Relaxed structures from a DFT study of CHNC(CH3)NC adsorbed on Co/Si-terminated CoSi(100)

They can include metastable forms and reference structures, such as a clean host or a free molecule. Learned potentials proposed many of the starting structures, and made any amorphous part.

A slab (C4Co48H4N2Si48), relaxed in rev-vdW-DF2 with the first 48 atoms held:
106
Lattice="12.4992 0 0 -3.1248 9.3744 0 0 0 25" pbc="T T F"
Co 0 2.219 6
Co 6.25 2.219 6
Co 3.125 5.344 6
Co 9.374 5.344 6
Co 0 8.469 6
Co 6.25 8.469 6
Si 0.983 0 6.055
Si 7.232 0 6.055
Si 4.107 3.125 6.055
Si 10.357 3.125 6.055
Si 0.983 6.25 6.055
Si 7.232 6.25 6.055
Si 4.687 0.58 6.874
Si 10.937 0.58 6.874
Co 2.468 1.562 6.929
Co 8.718 1.562 6.929
Si 1.562 3.704 6.874
Si 7.812 3.704 6.874
Co -0.657 4.687 6.929
Co 5.593 4.687 6.929
Si -1.562 6.829 6.874
Si 4.687 6.829 6.874
Co 2.468 7.812 6.929
Co 8.718 7.812 6.929
Co 4.687 2.468 8.21
Co 10.937 2.468 8.21
Co 1.562 5.593 8.21
Co 7.812 5.593 8.21
Co -1.562 8.718 8.21
Co 4.687 8.718 8.21
Si 0.58 1.562 8.264
Si 6.829 1.562 8.264
Si 3.704 4.687 8.264
Si 9.954 4.687 8.264
Si 0.58 7.812 8.264
Si 6.829 7.812 8.264
Co 5.344 0 9.139
Co 11.594 0 9.139
Si 3.125 0.983 9.084
Si 9.374 0.983 9.084
Co 2.219 3.125 9.139
Co 8.469 3.125 9.139
Si 0 4.107 9.084
Si 6.25 4.107 9.084
Co -0.906 6.25 9.139
Co 5.344 6.25 9.139
Si 3.125 7.232 9.084
Si 9.374 7.232 9.084
Co 0.01 2.215 10.428
Co 6.255 2.209 10.412
Co 9.391 5.338 10.422
Co 3.14 5.358 10.432
Co 0.01 8.466 10.424
Co 6.274 8.47 10.418
Si 0.985 0 10.495
Si 4.103 3.127 10.48
Si 10.359 3.132 10.498
Si 7.24 6.244 10.49
Si 0.988 6.262 10.505
Si 4.109 9.362 10.491
Si 4.682 0.575 11.317
Si 10.96 0.566 11.293
Co 2.48 1.55 11.31
Co 8.728 1.553 11.327
Si 1.56 3.702 11.305
Si 7.83 3.689 11.301
Co -0.642 4.665 11.315
Co 5.604 4.659 11.29
Si -1.558 6.813 11.304
Si 4.706 6.816 11.3
Co 8.742 7.773 11.314
Co 2.479 7.818 11.393
Co 4.728 2.505 12.601
Co 10.966 2.479 12.618
Co 1.611 5.614 12.615
Co 7.858 5.562 12.604
Co -1.512 8.743 12.612
Co 4.734 8.7 12.593
Si 6.828 1.534 12.72
Si 3.727 4.679 12.846
Si 0.602 7.822 12.823
Si 6.875 7.765 12.847
Si 0.605 1.554 12.856
Si 9.979 4.634 12.912
Si 9.499 0.861 13.427
Co 2.196 3.09 13.425
Si 6.299 4.067 13.431
Co -0.916 6.205 13.405
Co 5.37 6.183 13.405
Co 8.48 9.303 13.393
Si 3.185 0.989 13.479
Si 0.083 4.087 13.475
Si 9.48 7.174 13.469
Co 5.332 0.031 13.561
Co 8.414 2.941 13.579
Si 3.253 7.11 13.579
C 2.421 8.034 15.01
C 7.937 2.272 15.123
N 2.968 9.275 15.296
H 1.564 7.693 15.607
N 7.485 1.6 16.046
C 6.936 0.339 16.174
H 5.363 8.762 17.283
C 4.272 8.9 17.341
H 3.781 7.921 17.357
H 7.187 0.064 18.277

A slab (C4Co48H4N2Si48), relaxed in rev-vdW-DF2 with the first 48 atoms held:
106
Lattice="12.4992 0 0 -3.1248 9.3744 0 0 0 25" pbc="T T F"
Co 0 2.219 6
Co 6.25 2.219 6
Co 3.125 5.344 6
Co 9.374 5.344 6
Co 0 8.469 6
Co 6.25 8.469 6
Si 0.983 0 6.055
Si 7.232 0 6.055
Si 4.107 3.125 6.055
Si 10.357 3.125 6.055
Si 0.983 6.25 6.055
Si 7.232 6.25 6.055
Si 4.687 0.58 6.874
Si 10.937 0.58 6.874
Co 2.468 1.562 6.929
Co 8.718 1.562 6.929
Si 1.562 3.704 6.874
Si 7.812 3.704 6.874
Co -0.657 4.687 6.929
Co 5.593 4.687 6.929
Si -1.562 6.829 6.874
Si 4.687 6.829 6.874
Co 2.468 7.812 6.929
Co 8.718 7.812 6.929
Co 4.687 2.468 8.21
Co 10.937 2.468 8.21
Co 1.562 5.593 8.21
Co 7.812 5.593 8.21
Co -1.562 8.718 8.21
Co 4.687 8.718 8.21
Si 0.58 1.562 8.264
Si 6.829 1.562 8.264
Si 3.704 4.687 8.264
Si 9.954 4.687 8.264
Si 0.58 7.812 8.264
Si 6.829 7.812 8.264
Co 5.344 0 9.139
Co 11.594 0 9.139
Si 3.125 0.983 9.084
Si 9.374 0.983 9.084
Co 2.219 3.125 9.139
Co 8.469 3.125 9.139
Si 0 4.107 9.084
Si 6.25 4.107 9.084
Co -0.906 6.25 9.139
Co 5.344 6.25 9.139
Si 3.125 7.232 9.084
Si 9.374 7.232 9.084
Co 0.006 2.21 10.412
Co 6.259 2.215 10.428
Co 3.141 5.338 10.422
Co 9.389 5.358 10.432
Co 0.024 8.47 10.418
Co 6.26 8.466 10.424
Si 7.235 0 10.495
Si 4.109 3.132 10.499
Si 10.352 3.127 10.48
Si 0.99 6.244 10.49
Si 7.237 6.262 10.505
Si -2.141 9.362 10.491
Si 4.711 0.566 11.293
Si 10.931 0.576 11.317
Co 2.479 1.553 11.327
Co 8.73 1.55 11.31
Si 1.58 3.689 11.302
Si 7.81 3.703 11.305
Co -0.646 4.66 11.29
Co 5.607 4.665 11.315
Si -1.543 6.816 11.3
Si 4.692 6.813 11.304
Co 2.492 7.773 11.314
Co 8.728 7.818 11.393
Co 4.716 2.48 12.618
Co 10.977 2.505 12.601
Co 1.608 5.563 12.604
Co 7.86 5.614 12.616
Co -1.516 8.7 12.593
Co 4.738 8.743 12.612
Si 0.579 1.534 12.72
Si 9.976 4.679 12.846
Si 0.626 7.765 12.846
Si 6.852 7.822 12.823
Si 6.854 1.554 12.855
Si 3.729 4.634 12.912
Si 3.249 0.861 13.427
Co 8.446 3.09 13.425
Si 0.049 4.068 13.431
Co -0.88 6.183 13.405
Co 5.334 6.205 13.405
Co 2.23 9.303 13.393
Si 9.435 0.989 13.478
Si 6.333 4.087 13.475
Si 3.23 7.174 13.469
Co 11.582 0.031 13.56
Co 2.164 2.941 13.579
Si 9.502 7.111 13.579
C 8.67 8.035 15.01
C 1.684 2.274 15.123
N 9.216 9.276 15.296
H 7.813 7.694 15.608
N 1.23 1.604 16.047
C 0.679 0.344 16.177
H -0.902 8.777 17.306
H -2.483 7.931 17.367
C -1.995 8.912 17.352
H 0.909 0.079 18.284

A slab (C4Co48H4N2Si48), relaxed in rev-vdW-DF2 with the first 48 atoms held:
106
Lattice="12.4992 0 0 -3.1248 9.3744 0 0 0 25" pbc="T T F"
Co 0 2.219 6
Co 6.25 2.219 6
Co 3.125 5.344 6
Co 9.374 5.344 6
Co 0 8.469 6
Co 6.25 8.469 6
Si 0.983 0 6.055
Si 7.232 0 6.055
Si 4.107 3.125 6.055
Si 10.357 3.125 6.055
Si 0.983 6.25 6.055
Si 7.232 6.25 6.055
Si 4.687 0.58 6.874
Si 10.937 0.58 6.874
Co 2.468 1.562 6.929
Co 8.718 1.562 6.929
Si 1.562 3.704 6.874
Si 7.812 3.704 6.874
Co -0.657 4.687 6.929
Co 5.593 4.687 6.929
Si -1.562 6.829 6.874
Si 4.687 6.829 6.874
Co 2.468 7.812 6.929
Co 8.718 7.812 6.929
Co 4.687 2.468 8.21
Co 10.937 2.468 8.21
Co 1.562 5.593 8.21
Co 7.812 5.593 8.21
Co -1.562 8.718 8.21
Co 4.687 8.718 8.21
Si 0.58 1.562 8.264
Si 6.829 1.562 8.264
Si 3.704 4.687 8.264
Si 9.954 4.687 8.264
Si 0.58 7.812 8.264
Si 6.829 7.812 8.264
Co 5.344 0 9.139
Co 11.594 0 9.139
Si 3.125 0.983 9.084
Si 9.374 0.983 9.084
Co 2.219 3.125 9.139
Co 8.469 3.125 9.139
Si 0 4.107 9.084
Si 6.25 4.107 9.084
Co -0.906 6.25 9.139
Co 5.344 6.25 9.139
Si 3.125 7.232 9.084
Si 9.374 7.232 9.084
Co 0.01 2.234 10.427
Co 6.261 2.212 10.422
Co 3.148 5.347 10.426
Co 9.386 5.342 10.419
Co 0.007 8.459 10.414
Co 6.263 8.463 10.429
Si 7.233 0.005 10.497
Si 4.115 3.12 10.493
Si 10.357 3.132 10.499
Si 0.991 6.247 10.476
Si 7.236 6.249 10.503
Si -2.148 9.373 10.481
Si 4.704 0.562 11.307
Si 10.931 0.58 11.297
Co 2.472 1.546 11.279
Co 8.724 1.54 11.311
Si 1.576 3.695 11.302
Si 7.812 3.689 11.304
Co 5.622 4.651 11.315
Si -1.577 6.813 11.333
Si 4.711 6.816 11.299
Co 2.486 7.803 11.322
Co 8.729 7.793 11.329
Co -0.648 4.698 11.364
Co 4.721 2.433 12.613
Co 10.981 2.493 12.612
Co 1.618 5.602 12.588
Co 7.882 5.621 12.621
Co -1.544 8.722 12.586
Co 4.716 8.731 12.616
Si 0.584 7.763 12.716
Si 0.609 1.556 12.845
Si 3.758 4.639 12.848
Si 9.987 4.659 12.815
Si 6.843 1.508 12.912
Si 6.848 7.813 12.875
Co 11.563 0 13.408
Si 3.137 0.938 13.417
Co 2.226 3.07 13.408
Co 8.448 3.076 13.409
Co 5.355 6.181 13.4
Si 3.248 7.121 13.449
Si 9.447 0.961 13.47
Si 0.133 4.032 13.5
Si 6.354 4.056 13.469
Co -0.809 6.147 13.563
Si 9.343 7.28 13.598
Co 2.164 9.175 13.575
C 10.31 6.409 14.979
C 1.504 8.688 15.114
N -0.937 6.925 15.272
H 9.933 5.566 15.574
N 0.792 8.281 16.031
C -0.479 7.763 16.149
H -1.41 9.332 17.247
H -2.279 7.766 17.323
C -1.291 8.239 17.31
H -0.761 8.023 18.249

A slab (C4Co48H4N2Si48), relaxed in rev-vdW-DF2 with the first 48 atoms held:
106
Lattice="12.4992 0 0 -3.1248 9.3744 0 0 0 25" pbc="T T F"
Co 0 2.219 6
Co 6.25 2.219 6
Co 3.125 5.344 6
Co 9.374 5.344 6
Co 0 8.469 6
Co 6.25 8.469 6
Si 0.983 0 6.055
Si 7.232 0 6.055
Si 4.107 3.125 6.055
Si 10.357 3.125 6.055
Si 0.983 6.25 6.055
Si 7.232 6.25 6.055
Si 4.687 0.58 6.874
Si 10.937 0.58 6.874
Co 2.468 1.562 6.929
Co 8.718 1.562 6.929
Si 1.562 3.704 6.874
Si 7.812 3.704 6.874
Co -0.657 4.687 6.929
Co 5.593 4.687 6.929
Si -1.562 6.829 6.874
Si 4.687 6.829 6.874
Co 2.468 7.812 6.929
Co 8.718 7.812 6.929
Co 4.687 2.468 8.21
Co 10.937 2.468 8.21
Co 1.562 5.593 8.21
Co 7.812 5.593 8.21
Co -1.562 8.718 8.21
Co 4.687 8.718 8.21
Si 0.58 1.562 8.264
Si 6.829 1.562 8.264
Si 3.704 4.687 8.264
Si 9.954 4.687 8.264
Si 0.58 7.812 8.264
Si 6.829 7.812 8.264
Co 5.344 0 9.139
Co 11.594 0 9.139
Si 3.125 0.983 9.084
Si 9.374 0.983 9.084
Co 2.219 3.125 9.139
Co 8.469 3.125 9.139
Si 0 4.107 9.084
Si 6.25 4.107 9.084
Co -0.906 6.25 9.139
Co 5.344 6.25 9.139
Si 3.125 7.232 9.084
Si 9.374 7.232 9.084
Co 0.01 2.229 10.431
Co 6.258 2.213 10.424
Co 3.135 5.336 10.42
Co 9.396 5.347 10.416
Co 0.021 8.463 10.412
Co 6.267 8.471 10.431
Si 0.979 0.003 10.484
Si 7.235 0.001 10.492
Si 4.106 3.123 10.494
Si 10.363 3.13 10.498
Si 0.987 6.247 10.489
Si 7.238 6.255 10.49
Si 4.696 0.57 11.296
Si 10.948 0.577 11.335
Co 2.48 1.53 11.3
Co 8.734 1.543 11.312
Si 1.569 3.691 11.308
Si 7.814 3.688 11.295
Co 5.609 4.662 11.305
Si -1.54 6.824 11.284
Si 4.688 6.817 11.297
Co 2.49 7.784 11.301
Co -0.66 4.698 11.37
Co 8.721 7.816 11.365
Co 4.726 2.486 12.611
Co 10.982 2.479 12.623
Co 1.608 5.605 12.603
Co 7.865 5.588 12.584
Co -1.538 8.693 12.563
Co 4.729 8.743 12.609
Si 0.604 1.526 12.838
Si 6.849 1.546 12.845
Si 0.613 7.787 12.815
Si 6.84 7.824 12.806
Si 9.991 4.633 12.856
Si 3.734 4.671 12.854
Si 3.21 0.917 13.44
Co 2.213 3.058 13.403
Co 8.442 3.077 13.417
Co 5.339 6.203 13.391
Co 2.202 9.318 13.4
Si 9.429 0.98 13.495
Si 0.113 4.051 13.508
Si 6.335 4.079 13.465
Si 9.45 7.071 13.482
Si 3.219 7.195 13.47
Co 11.539 0.007 13.604
Co -0.87 6.188 13.558
C 8.585 7.878 14.922
C -1.111 6.989 15.098
H 7.686 7.454 15.393
N 9.161 8.926 15.61
N -1.305 7.805 15.999
C -2.124 8.923 16.093
H 2.505 1.053 16.303
C 1.562 0.74 16.782
H 0.843 1.566 16.76
H 1.804 0.483 17.826

A slab (C4Co48H4N2Si48), relaxed in rev-vdW-DF2 with the first 48 atoms held:
106
Lattice="12.4992 0 0 -3.1248 9.3744 0 0 0 25" pbc="T T F"
Co 0 2.219 6
Co 6.25 2.219 6
Co 3.125 5.344 6
Co 9.374 5.344 6
Co 0 8.469 6
Co 6.25 8.469 6
Si 0.983 0 6.055
Si 7.232 0 6.055
Si 4.107 3.125 6.055
Si 10.357 3.125 6.055
Si 0.983 6.25 6.055
Si 7.232 6.25 6.055
Si 4.687 0.58 6.874
Si 10.937 0.58 6.874
Co 2.468 1.562 6.929
Co 8.718 1.562 6.929
Si 1.562 3.704 6.874
Si 7.812 3.704 6.874
Co -0.657 4.687 6.929
Co 5.593 4.687 6.929
Si -1.562 6.829 6.874
Si 4.687 6.829 6.874
Co 2.468 7.812 6.929
Co 8.718 7.812 6.929
Co 4.687 2.468 8.21
Co 10.937 2.468 8.21
Co 1.562 5.593 8.21
Co 7.812 5.593 8.21
Co -1.562 8.718 8.21
Co 4.687 8.718 8.21
Si 0.58 1.562 8.264
Si 6.829 1.562 8.264
Si 3.704 4.687 8.264
Si 9.954 4.687 8.264
Si 0.58 7.812 8.264
Si 6.829 7.812 8.264
Co 5.344 0 9.139
Co 11.594 0 9.139
Si 3.125 0.983 9.084
Si 9.374 0.983 9.084
Co 2.219 3.125 9.139
Co 8.469 3.125 9.139
Si 0 4.107 9.084
Si 6.25 4.107 9.084
Co -0.906 6.25 9.139
Co 5.344 6.25 9.139
Si 3.125 7.232 9.084
Si 9.374 7.232 9.084
Co 0.006 2.216 10.421
Co 6.266 2.209 10.414
Co 9.387 5.34 10.424
Co 3.148 5.355 10.42
Co 0.01 8.486 10.429
Co 6.259 8.465 10.422
Si 0.983 0.014 10.513
Si 4.112 3.118 10.479
Si 10.353 3.115 10.501
Si 7.237 6.25 10.493
Si 0.985 6.267 10.473
Si 4.1 9.366 10.517
Si 4.695 0.569 11.315
Si 10.943 0.568 11.304
Co 8.732 1.524 11.324
Si 1.563 3.7 11.297
Si 7.822 3.682 11.302
Co 5.621 4.644 11.29
Co -0.655 4.665 11.292
Si -1.561 6.829 11.296
Si 4.715 6.823 11.286
Co 8.737 7.788 11.31
Co 2.456 1.588 11.363
Co 2.476 7.799 11.362
Co 1.586 5.591 12.548
Co 4.735 2.466 12.584
Co 11 2.483 12.631
Co 7.861 5.605 12.603
Co -1.499 8.748 12.638
Co 4.705 8.697 12.642
Si 3.751 4.678 12.78
Si 0.609 7.806 12.823
Si 6.846 1.519 12.882
Si 0.636 1.555 12.912
Si 9.981 4.675 12.861
Si 6.857 7.795 12.864
Co 8.46 3.06 13.403
Si 0.046 4.094 13.434
Co -0.908 6.207 13.396
Co 5.371 6.169 13.368
Co 8.465 9.324 13.399
Si 9.465 0.928 13.474
Si 3.205 0.985 13.52
Si 6.35 4.043 13.455
Si 3.24 7.066 13.536
Si 9.477 7.194 13.464
Co 2.276 3.123 13.567
Co 2.183 9.311 13.593
C 2.399 4.079 15.03
C 2.14 8.467 15.232
N 2.532 7.151 15.266
N 2.387 4.919 15.93
H 1.647 8.84 16.144
C 2.297 6.226 16.224
C 1.856 6.635 17.588
H 0.819 7.015 17.559
H 2.487 7.442 17.99
H 1.887 5.772 18.261
